Relaxed surfaces of Sr2Si3N5OK (P21/c)

Miller indices refer to the conventional cell with roughly a = 18.6 Å, b = 7.3 Å, c = 5.5 Å, beta = 113.5°. A slab's termination, or an adsorbate's site, needn't be the most stable one. Unless it was free, the lattice is the bulk crystal's, which may come from another functional.

A (21-1) slab (12 K, 60 N, 12 O, 36 Si and 24 Sr atoms), relaxed in r2SCAN with the first 58 atoms held:
144
Lattice="9.1389 0 0 -1.8838 17.1836 0 0 0 28.8269" pbc="T T F"
Si 8.168 6.419 12.115
Sr 0.718 15.604 12.096
N 0.363 1.499 12.156
N 7.939 4.715 12.193
Si 0.337 12.519 12.204
Si 3.701 5.314 12.307
N 5.237 13.118 12.317
Sr 3.319 2.229 12.414
Si 5.008 11.414 12.396
N 3.675 16.334 12.355
N 0.713 10.878 12.706
Sr 6.173 15.701 12.742
N -1.07 13.295 12.774
O 3.495 10.963 13.022
K 5.333 8.149 13.138
N 1.763 13.238 13.116
N 6.271 10.987 13.426
Si 1.999 11.585 13.533
Si 6.623 12.707 13.455
O 8.04 7.191 13.623
Sr 0.872 4.218 13.75
Si 0.445 1.147 13.816
N 5.421 1.719 13.845
K 1.666 8.248 13.796
Si 3.275 17.152 13.794
N 3.569 4.87 13.946
N -1.065 16.65 14.229
Sr 6.183 4.299 14.29
N 1.733 16.622 14.27
Sr 3.776 14.182 14.537
N 1.885 1.832 14.598
N 8.226 1.86 14.557
N 6.39 13.612 14.881
Si 2.259 0.151 15.011
Si 6.683 1.33 15.032
K -0.846 10.234 15.031
N 4.538 16.763 14.982
Sr -0.052 14.264 15.077
O 1.919 11.291 15.204
Si 7.96 6.897 15.294
Si 3.336 5.775 15.372
N 3.688 7.495 15.401
N 8.196 5.244 15.711
K 4.626 10.333 15.689
O 6.464 7.519 15.805
Sr 3.786 2.781 16.085
N 1.89 5.186 16.053
N 0.107 7.604 16.121
Si 4.951 7.068 16.431
Sr 6.64 16.253 16.413
N 6.284 2.148 16.472
N 4.722 5.364 16.51
Si 6.258 13.168 16.52
Si 0.483 5.963 16.623
N 2.02 13.767 16.634
Sr 0.101 2.878 16.731
Si 1.79 12.063 16.712
N 0.457 16.983 16.671
Sr 4.791 14.802 7.675
N 6.865 15.707 7.957
N 1.835 12.629 8.134
Si 3.178 11.73 8.317
N -1.067 12.562 8.31
Sr -0.02 15.064 8.389
Si 7.807 10.946 8.497
N 3.585 10.13 8.626
O 6.386 10.177 8.647
K -0.591 7.256 8.813
N 4.644 12.495 8.883
N 0.058 10.337 9.147
Si 0.511 12.091 9.097
Si 4.987 10.833 9.291
O 1.564 6.02 9.382
Si 6.496 16.581 9.352
Sr 4.619 3.58 9.46
N 6.862 4.375 9.506
K 4.719 7.469 9.45
N 8.523 1.101 9.632
Sr 0.19 3.692 9.829
Si 3.626 0.47 9.863
N 2.125 16.01 9.893
N 4.994 15.845 9.962
N 2.245 1.303 10.095
N 5.088 1.169 10.326
Sr 6.895 13.676 10.318
N 0.565 12.954 10.556
N -1.323 16.13 10.609
Si 0.684 0.707 10.675
K 2.051 9.316 10.731
Si 3.693 16.654 10.667
Sr 3.148 13.703 10.83
O 5.129 10.598 10.921
Si 6.607 5.154 10.976
Si 1.926 6.066 10.956
N 6.926 6.9 11.082
N 2.27 4.474 11.547
K 7.807 9.568 11.554
Sr 7.08 2.186 11.692
N 5.142 4.567 11.718
O 0.571 6.866 11.687
N 3.281 6.883 11.662
O 0.249 11.616 17.14
N 4.817 13.915 17.109
Sr 2.879 16.296 17.135
N 6.678 11.599 17.165
K 2.151 8.913 17.273
N -1.45 14.008 17.28
N 3.032 11.581 17.745
O 4.83 7.884 17.906
Si -1.106 12.416 17.871
Si 3.352 13.328 17.851
Sr 6.811 4.779 17.997
K 7.908 9.166 18.096
Si 2.019 0.591 18.152
Si 6.266 1.827 18.16
N 2.143 2.351 18.218
N 0.255 5.528 18.271
N 6.754 0.129 18.501
Sr 3.064 4.806 18.509
N -1.425 17.179 18.732
N 7.834 2.472 18.934
N 4.965 2.637 18.865
Si 8.217 0.828 18.964
Sr 0.63 14.79 18.998
N 3.319 0.197 19.195
N 3.097 14.107 19.321
K 5.24 11.013 19.377
O -0.744 12.462 19.445
Sr 5.34 14.902 19.367
Si 3.463 1.901 19.475
Si 4.972 7.648 19.536
Si 0.309 6.391 19.729
N 0.762 8.145 19.68
N 5.315 5.987 19.944
K 1.411 11.225 20.014
O 3.573 8.305 20.179
N 6.374 8.352 20.201
Si 2.152 7.536 20.33
Sr 0.84 3.418 20.438
N 1.887 5.92 20.517
Si 6.78 6.752 20.51
N 8.124 5.853 20.693
N 3.094 2.775 20.87
Sr 5.167 3.68 21.152

A (11-1) slab (12 K, 60 N, 12 O, 36 Si and 24 Sr atoms), relaxed in r2SCAN with the first 57 atoms held:
144
Lattice="9.1389 0 0 1.3338 17.0886 0 0 0 29.0927" pbc="T T F"
Sr 0.872 3.159 12.12
N 7.755 15.448 12.141
N 1.885 0.636 12.339
N 8.226 0.673 12.306
Si 3.593 15.993 12.314
N 3.569 3.739 12.475
K 5.333 7.117 12.521
Si 6.683 0.041 12.632
Si 5.008 10.463 12.628
Sr 6.183 3.101 12.664
O 8.04 6.067 12.748
Si 9.476 11.581 12.721
N 9.851 9.867 12.792
N 5.237 12.132 12.982
O 3.495 9.869 13.12
K 1.666 7.046 13.183
Sr 9.857 14.593 13.397
N 6.271 9.789 13.517
N 8.069 12.188 13.469
Si 1.999 10.341 13.771
N 1.763 12.046 13.785
N 3.675 15.234 13.831
Sr 3.786 1.178 14.017
Si 6.623 11.447 13.979
Sr 6.173 14.524 14.045
Si 3.336 4.255 14.083
N 6.284 0.468 14.231
N 8.196 3.656 14.277
Si 7.96 5.361 14.291
N 3.688 5.913 14.546
N 1.89 3.514 14.594
Sr 0.101 1.109 14.666
O 6.464 5.833 14.942
K 8.293 8.656 14.88
N 4.722 3.57 15.08
Si 0.483 4.121 15.341
N 9.246 5.835 15.27
O 1.919 9.635 15.314
Si 4.951 5.239 15.435
Sr 3.776 12.601 15.399
Si 3.275 15.661 15.43
K 4.626 8.585 15.541
N 6.39 11.963 15.587
N 8.074 15.066 15.724
Si 7.7 16.797 15.749
N 1.733 15.029 15.757
N 2.203 0.254 15.921
Sr 9.086 12.543 15.942
Sr 6.794 2.697 16.461
N 4.538 14.986 16.482
N 5.008 0.211 16.646
N 7.806 0.174 16.679
Si 9.514 15.531 16.654
N 0.351 3.277 16.815
K 2.115 6.655 16.861
Sr 2.965 2.639 17.004
Si 4.8 16.667 16.972
Sr 4.439 3.982 7.9
N 6.871 3.951 8.102
K 8.719 7.345 8.118
O 1.742 6.036 8.299
Sr 9.385 3.294 8.608
N 3.522 10.211 8.68
O 6.313 10.238 8.652
Si 7.742 11.003 8.722
Si 3.118 11.839 8.764
N 1.758 12.73 8.766
K 4.79 7.559 8.904
Sr 4.906 14.946 8.896
N 8.006 12.614 8.965
N 9.133 10.239 9.186
N 6.987 16.071 9.401
Si 4.936 10.732 9.475
N 4.593 12.441 9.485
Si 9.597 11.949 9.586
Si 6.68 4.572 9.674
Sr 9.374 15.022 9.699
N 0.397 0.993 9.792
Sr 6.965 1.423 9.756
Si 2.001 5.635 9.833
N 2.345 3.911 9.941
N 6.985 6.287 10.112
N 5.164 3.908 10.232
Sr 3.227 1.491 10.443
K 2.033 8.891 10.521
N 3.351 6.194 10.725
N 7.98 3.964 10.786
O 0.616 6.137 10.753
Si 3.731 4.504 10.967
O 5.12 10.061 10.976
Si 6.537 16.195 11.042
Si 8.195 5.639 11.11
N 9.675 12.402 11.215
Si 0.443 0.204 11.321
Sr 6.974 13.112 11.259
N 4.967 15.5 11.332
K 7.808 8.88 11.381
N 2.134 15.537 11.383
N 5.387 0.75 11.651
Sr 3.146 13.123 11.73
Si 1.783 9.982 16.949
O 4.791 5.706 17.044
Si 6.278 11.126 17.114
O 9.383 9.428 17.217
N 6.661 9.424 17.268
N 2.037 11.635 17.317
K 7.851 6.887 17.602
Sr 6.669 14.061 17.719
N 3.035 9.241 17.813
N 4.824 11.691 17.844
N 7.73 11.684 17.993
Si 8.039 9.99 18.144
N 9.395 14.64 18.102
Si 9.403 3.821 18.434
Si 3.37 10.897 18.372
Sr 2.881 14.053 18.414
N 5.251 3.413 18.553
Si 4.884 5.107 18.589
N 4.34 17.04 18.563
Sr 0.582 0.822 18.738
N 0.67 5.521 18.868
N 8.001 3.093 19.107
Sr 5.973 0.797 19.205
N 1.789 3.174 19.173
Si 6.689 4.035 19.303
O 3.462 5.582 19.336
Si 2.05 4.777 19.406
N 6.269 5.653 19.429
K 5.287 8.395 19.398
O 8.405 9.589 19.662
Si 9.102 14.938 19.76
Sr 9.745 11.936 19.858
K 1.466 8.346 20.017
N 3.093 11.147 20.017
N 4.845 14.56 20.013
Si 4.45 16.378 20.138
N 9.394 16.605 20.228
Sr 5.287 12.133 20.348
N 7.632 14.174 20.251
N 1.359 14.273 20.625
Si 6.327 15.107 20.633
Si 1.654 15.904 20.937
N 6.016 16.715 20.882
N 3.023 16.776 20.944

A (012) slab (20 K, 100 N, 20 O, 60 Si and 40 Sr atoms), relaxed in r2SCAN with the first 103 atoms held:
240
Lattice="15.68 0 0 2.6528 18.4539 0 0 0 28.5241" pbc="T T F"
N 2.303 1.213 11.767
N 9.755 1.269 11.898
N 6.564 4.582 11.857
N 14.322 4.593 11.885
N 4.01 13.86 11.953
N 11.769 13.872 11.981
Sr 12.696 2.082 12.068
N 1.495 4.821 12.147
O 3.064 7.21 12.054
O 10.866 7.216 12.067
K 13.612 8.332 12.088
N 16.03 17.241 12.072
N 3.246 17.305 12.136
N 2.367 11.36 12.153
Sr 14.439 14.622 12.175
N 6.823 13.945 12.43
N 5.001 1.472 12.465
Sr 9.146 4.204 12.542
Si 15.548 5.599 12.508
N 5.827 7.424 12.465
Si 16.568 12.111 12.451
K 10.161 10.467 12.565
Sr 11.058 16.72 12.592
Si 17.402 18.103 12.582
Si 6.258 5.808 13
Si 7.096 12.346 13.004
Si 3.374 1.127 13.088
Si 8.057 18.319 13.093
Si 4.334 7.1 13.176
Si 5.173 13.639 13.181
Si 9.708 1.343 13.599
Sr 16.053 2.726 13.589
K 16.949 8.979 13.616
Sr 2.284 15.242 13.639
Si 10.542 7.335 13.73
N 5.603 12.022 13.716
Si 11.562 13.847 13.673
N 6.43 17.974 13.716
N 4.608 5.501 13.751
N 8.185 2.141 14.045
Sr 12.671 4.824 14.006
N 9.063 8.086 14.027
N 9.935 14.625 14.034
N 11.081 2.205 14.109
K 13.498 11.114 14.093
O 8.367 12.236 14.127
O 16.244 12.231 14.114
Sr 14.415 17.364 14.113
N 2.852 2.261 14.241
N 7.42 5.586 14.228
N 15.342 5.574 14.2
N 4.866 14.864 14.323
N 12.788 14.853 14.296
N 17.356 18.177 14.283
Sr 5.793 3.074 14.41
O 3.964 8.208 14.41
O 11.841 8.202 14.397
K 6.71 9.324 14.43
N 9.127 18.233 14.414
N 10.273 5.813 14.489
N 11.145 12.353 14.496
Sr 7.537 15.614 14.517
N 12.023 18.297 14.479
N 13.779 2.464 14.807
N 14.605 8.416 14.808
Si 9.666 13.103 14.793
N 15.601 14.937 14.772
Si 7.847 0.641 14.924
Sr 2.244 5.196 14.884
Si 8.646 6.591 14.85
K 3.259 11.459 14.907
Sr 4.155 17.712 14.934
Si 15.036 6.8 15.343
Si 15.874 13.338 15.347
Si 14.181 0.858 15.435
Si 12.151 2.119 15.431
Si 13.112 8.092 15.519
Si 13.95 14.631 15.523
Si 2.806 2.335 15.942
Sr 9.15 3.719 15.932
K 10.047 9.971 15.959
Si 4.66 14.839 16.016
Sr 11.062 16.235 15.982
N 12.554 0.513 16.059
N 13.385 6.493 16.094
Si 3.64 8.327 16.073
N 14.381 13.014 16.058
Sr 5.769 5.816 16.349
N 1.283 3.133 16.387
N 2.161 9.078 16.37
K 6.596 12.106 16.436
N 3.033 15.617 16.377
N 4.179 3.197 16.452
N 8.44 6.566 16.543
O 9.342 13.223 16.456
O 17.144 13.228 16.469
Sr 7.512 18.356 16.456
N 7.801 0.716 16.625
N 11.63 3.253 16.583
N 16.198 6.578 16.57
N 5.886 15.845 16.638
N 13.644 15.857 16.666
N 15.252 0.772 16.757
N 4.201 5.949 8.031
K 5.839 8.226 8.515
Si 4.529 4.351 8.618
Si 2.78 5.628 8.844
Sr 14.087 0.871 9.113
N 2.884 3.964 9.147
K 14.983 7.69 9.244
Sr 15.949 13.628 9.182
Sr 3.389 0.381 9.34
K 11.577 9.288 9.316
Si 10.293 17.855 9.332
N 6.104 0.089 9.432
N 5.751 3.669 9.413
Si 9.555 12.003 9.434
N 0.852 0.132 9.511
N 9.058 0.222 9.479
Sr 10.828 2.769 9.462
N 13.477 3.326 9.55
Si 8.811 5.653 9.506
N 7.293 6.285 9.499
Sr 12.366 15.264 9.484
O 14.794 10.341 9.556
N 8.018 12.718 9.602
N 10.933 12.867 9.6
N 2.782 13.123 9.557
N 15.512 16.049 9.574
O 10.161 6.491 9.686
O 1.904 6.606 9.735
O 6.204 10.486 9.733
K 1.752 10.242 9.768
N 9.158 10.395 9.794
Sr 5.734 13.751 9.801
N 10.001 16.271 9.838
N 6.804 16.356 9.816
N 8.594 4.061 9.956
N 11.875 0.436 10.145
N 12.884 6.387 10.131
Si 6.877 4.717 10.192
Si 7.593 11.11 10.178
N 13.764 13.005 10.173
Sr 2.316 15.974 10.183
Si 8.309 17 10.234
Sr 16.018 3.255 10.299
Si 13.211 4.69 10.555
Si 14.111 11.329 10.633
Si 10.26 0.087 10.737
Si 14.96 17.222 10.677
Si 12.146 12.614 10.829
Si 11.393 6.154 10.852
Sr 7.154 1.807 11.046
Si 0.906 0.344 11.193
N 11.508 4.514 11.344
N 12.546 10.984 11.275
Si 2.737 12.943 11.256
Sr 9.138 14.342 11.308
N 13.293 16.921 11.319
K 8.101 8.24 11.364
Si 1.734 6.433 11.496
N 15.078 1.166 11.737
Sr 3.869 3.726 11.738
N 15.936 7.124 11.79
N 16.818 13.668 11.755
K 4.759 10.115 11.875
O 7.575 11.195 11.894
O 15.197 11.34 11.955
Sr 5.612 16.358 11.968
N 8.496 17.103 11.968
O 5.004 9.103 16.579
O 12.638 9.242 16.631
K 15.473 10.368 16.59
Sr 14.564 4.182 16.687
N 4.269 13.325 16.748
Sr 16.374 16.521 16.698
N 2.466 0.82 16.801
N 3.381 6.772 16.765
Si 2.785 14.014 17.094
Si 0.974 1.608 17.235
N 6.905 3.474 17.224
N 7.682 9.46 17.224
K 12.093 12.211 17.174
N 8.721 15.926 17.166
Sr 10.262 0.091 17.294
Sr 11.106 6.11 17.331
Si 1.789 7.561 17.25
Si 8.085 7.833 17.688
Si 8.842 14.289 17.671
Si 7.212 1.848 17.794
Si 5.222 3.238 17.853
Si 6.125 9.134 17.881
Si 7.019 15.739 17.951
Sr 2.293 4.712 18.201
N 5.589 1.539 18.343
Si 11.49 3.307 18.27
Si 12.66 9.306 18.349
Si 13.397 15.734 18.346
Sr 4.147 17.04 18.304
N 6.463 7.461 18.355
N 7.355 14.055 18.394
N 9.868 3.953 18.633
K 2.877 10.451 18.596
N 11.667 16.389 18.571
N 11.123 10.076 18.746
O 2.537 13.919 18.746
N 12.728 4.356 18.84
O 14.128 9.792 18.758
O 10.096 13.968 18.816
Sr 13.442 0.525 18.922
N 4.778 4.494 18.921
Sr 14.9 7.189 18.876
N 1.736 7.514 18.944
N 9.317 7.61 18.904
N 1.143 1.68 19.026
N 12.22 7.726 18.963
O 5.455 10.129 18.956
N 12.969 14.161 19.023
Si 11.454 14.792 19.014
N 6.768 17.092 18.973
N 11.202 1.761 19.05
Sr 7.631 5.181 19.052
Si 10.695 8.472 19.115
N 14.569 16.732 19.1
Sr 9.439 17.627 19.098
N 8.251 1.516 19.174
Si 9.63 2.378 19.22
K 8.627 11.155 19.217
Sr 4.253 6.97 19.344
N 17.366 16.55 19.328
N 15.531 4.355 19.409
K 5.183 12.907 19.375
Sr 3.587 0.958 19.465
Si 15.797 2.69 19.789
Si 13.912 3.856 19.813
K 14.69 12.331 19.827
Si 15.827 15.964 19.833
Si 2.149 14.926 20.022
N 14.292 2.331 20.484
N 16.218 14.531 20.583
